Relaxed structures from a DFT study of the aqueous cleavage of the Ge-O bond of Ge(OH)3-OSiH3 (a cluster model of SiGe's oxide) by HO2⁻ (keeping its O-O bond); 3 further explicit waters

They can include metastable forms and fragments. Learned potentials proposed many of the starting structures.

The reactants' complex (1 Ge, 13 H, 9 O and 1 Si atoms, charge -1, singlet), relaxed in B3LYP-D4 in a continuum of water:
24
pbc="F F F"
O -1.599 -0.425 -1.321
Ge -0.019 0.427 -1.291
O 1.134 -0.548 -2.237
O 0.441 0.86 0.317
O -0.216 1.856 -2.36
Si -0.365 3.472 -2.086
O -2.404 -0.165 1.353
O -1.666 0.988 1.821
O 2.048 -2.598 -0.645
O 1.379 -1.194 1.601
O -0.991 -2.068 2.598
H -1.993 -0.38 -0.417
H 1.473 -1.314 -1.708
H 1.059 -0.352 1.124
H -0.668 4.12 -3.385
H 0.893 4.042 -1.54
H -1.465 3.756 -1.128
H -0.83 0.976 1.227
H 3.01 -2.692 -0.715
H -1.949 -0.922 1.824
H 1.895 -2.147 0.224
H 2.07 -0.915 2.22
H -0.085 -1.819 2.278
H -1.15 -2.958 2.248

The products' complex (1 Ge, 13 H, 9 O and 1 Si atoms, charge -1, singlet), relaxed in B3LYP-D4 in a continuum of water:
24
pbc="F F F"
O 1.274 -2.193 0.856
Ge 0.743 -1.876 -0.799
O 1.35 -0.417 -1.551
O 1.25 -3.189 -1.877
O 0.718 1.576 -0.075
Si 1.482 2.999 -0.071
O -1.084 -1.849 -0.643
O -1.688 -1.231 -1.807
O -2.166 -0.774 1.693
O -1.744 1.247 -0.9
O 0.492 0.059 2.112
H 1.046 -1.396 1.421
H 1.131 0.409 -0.979
H 0.951 -4.06 -1.569
H 0.59 4.127 -0.482
H 2.65 3.021 -1.005
H 2.015 3.353 1.281
H -1.747 -0.268 -1.508
H -2.436 -1.509 2.263
H -1.851 -1.198 0.864
H -2.301 1.237 -0.107
H -0.809 1.418 -0.561
H 0.597 0.676 1.33
H -0.465 -0.161 2.112

An intermediate (1 Ge, 13 H, 9 O and 1 Si atoms, charge -1, singlet), relaxed in B3LYP-D4 in a continuum of water:
24
pbc="F F F"
O -0.074 1.993 1.756
Ge 0.057 0.305 1.123
O -0.96 -1.111 1.633
O 1.242 0.055 -0.239
O 1.322 -0.102 2.43
Si 1.554 -1.399 3.39
O -1.374 0.651 -0.173
O -1.423 2.023 -0.633
O 0.598 -0.687 -2.786
O -2.078 -1.085 -2.104
O -0.055 1.968 -2.966
H -0.598 2.498 1.106
H -1.805 -1.117 1.157
H 2.104 -0.199 0.127
H 0.496 -1.545 4.426
H 1.619 -2.674 2.623
H 2.854 -1.226 4.093
H -0.88 2.009 -1.47
H 0.895 -0.51 -1.861
H -0.334 -0.98 -2.667
H -1.87 -0.452 -1.366
H -2.293 -1.921 -1.664
H 0.764 2.484 -2.926
H 0.239 1.022 -3.008

An intermediate (1 Ge, 13 H, 9 O and 1 Si atoms, charge -1, singlet), relaxed in B3LYP-D4 in a continuum of water:
24
pbc="F F F"
O 2.475 -0.435 1.704
Ge 1.03 -0.238 0.62
O 1.295 -0.341 -1.187
O -0.648 0.047 1.276
O 0.696 -2.1 0.653
Si -0.345 -3.023 1.5
O -1.15 1.542 -2.483
O 0.176 1.274 -2.985
O 1.299 1.627 0.582
O -2.345 -0.478 -0.915
O -0.48 3.236 -0.557
H 2.601 -1.379 1.884
H 1.176 -1.264 -1.464
H -0.791 0.993 1.44
H -0.346 -2.695 2.953
H 0.068 -4.447 1.359
H -1.746 -2.914 1.012
H 0.565 0.661 -2.295
H 0.188 2.65 -0.095
H -0.978 2.231 -1.772
H 2.198 1.856 0.304
H -1.935 0.166 -1.532
H -1.822 -0.359 -0.093
H -1.182 3.39 0.094
